Relaxed crystal structures

Cs2Al4SiP6 (P-4m2), relaxed in r2SCAN:
{"group": "P-4m2", "cell": {"a": 6.767, "c": 6.848}, "sites": [["Cs", "2g", 0, 0.5, 0.7197], ["Al", "4k", 0.2412, 0.5, 0.2294], ["Si", "1a", 0, 0, 0], ["P", "4j", 0.2478, 0, 0.7779], ["P", "1b", 0.5, 0.5, 0], ["P", "1c", 0.5, 0.5, 0.5]]}

K2MgBeP2 (Ibam), relaxed in r2SCAN:
{"group": "Ibam", "cell": {"a": 5.949, "b": 15.016, "c": 5.959}, "sites": [["Be", "4a", 0, 0, 0.25], ["Mg", "4b", 0.5, 0, 0.25], ["P", "8j", 0.2195, 0.0847, 0], ["K", "8j", 0.2506, 0.3241, 0]]}

CsKNaBP2 (P4/nmm), relaxed in r2SCAN:
{"group": "P4/nmm", "origin": 2, "cell": {"a": 5.264, "c": 13.285}, "sites": [["Na", "2a", 0.75, 0.25, 0], ["K", "2b", 0.75, 0.25, 0.5], ["P", "2c", 0.25, 0.25, 0.095], ["B", "2c", 0.25, 0.25, 0.2286], ["P", "2c", 0.25, 0.25, 0.3617], ["Cs", "2c", 0.25, 0.25, 0.7761]]}

GaAl4P5 (Cmc21), relaxed in r2SCAN:
{"group": "Cmc2_1", "cell": {"a": 19.309, "b": 6.688, "c": 6.352}, "sites": [["Ga", "4a", 0, 0.3338, 0], ["Al", "8b", 0.1998, 0.3335, -0.0015], ["Al", "8b", 0.4001, 0.3332, -0.0012], ["P", "4a", 0, 0.3338, 0.3739], ["P", "8b", 0.2, 0.333, 0.373], ["P", "8b", 0.4003, 0.3332, 0.3733]]}

ScAl4P5 (Cmc21), relaxed in r2SCAN:
{"group": "Cmc2_1", "cell": {"a": 19.88, "b": 6.835, "c": 6.341}, "sites": [["Sc", "4a", 0, 0.3287, 0], ["Al", "8b", 0.2039, 0.3331, 0.0162], ["Al", "8b", 0.3959, 0.3365, 0.016], ["P", "4a", 0, 0.3075, 0.4075], ["P", "8b", 0.1997, 0.3379, 0.3915], ["P", "8b", 0.3907, 0.3394, 0.3887]]}

LiMgAl3P4 (Pmn21), relaxed in r2SCAN:
{"group": "Pmn2_1", "cell": {"a": 7.929, "b": 6.924, "c": 6.395}, "sites": [["Li", "2a", 0, 0.4851, 0.22], ["Mg", "2a", 0, 0.1402, 0.0013], ["Al", "2a", 0, 0.8212, 0.5277], ["Al", "4b", 0.2405, 0.3269, 0.5268], ["P", "2a", 0, 0.1536, 0.4098], ["P", "2a", 0, 0.7983, 0.8971], ["P", "4b", 0.2585, 0.3449, 0.9004]]}

GaAl4P5 (P21), relaxed in r2SCAN:
{"group": "P2_1", "cell": {"a": 6.689, "b": 6.352, "c": 10.218, "beta": 109.11}, "sites": [["Ga", "2a", 0.7333, 0, 0.8], ["Al", "2a", 0.3331, -0.001, -0.0001], ["Al", "2a", 0.5336, -0.0011, 0.4003], ["Al", "2a", 0.9335, -0.001, 0.1996], ["Al", "2a", 0.1332, -0.0011, 0.6002], ["P", "2a", 0.733, 0.3739, 0.7999], ["P", "2a", 0.3335, 0.3735, 0.0004], ["P", "2a", 0.5331, 0.3734, 0.3996], ["P", "2a", 0.9339, 0.3735, 0.1999], ["P", "2a", 0.1331, 0.3733, 0.6002]]}
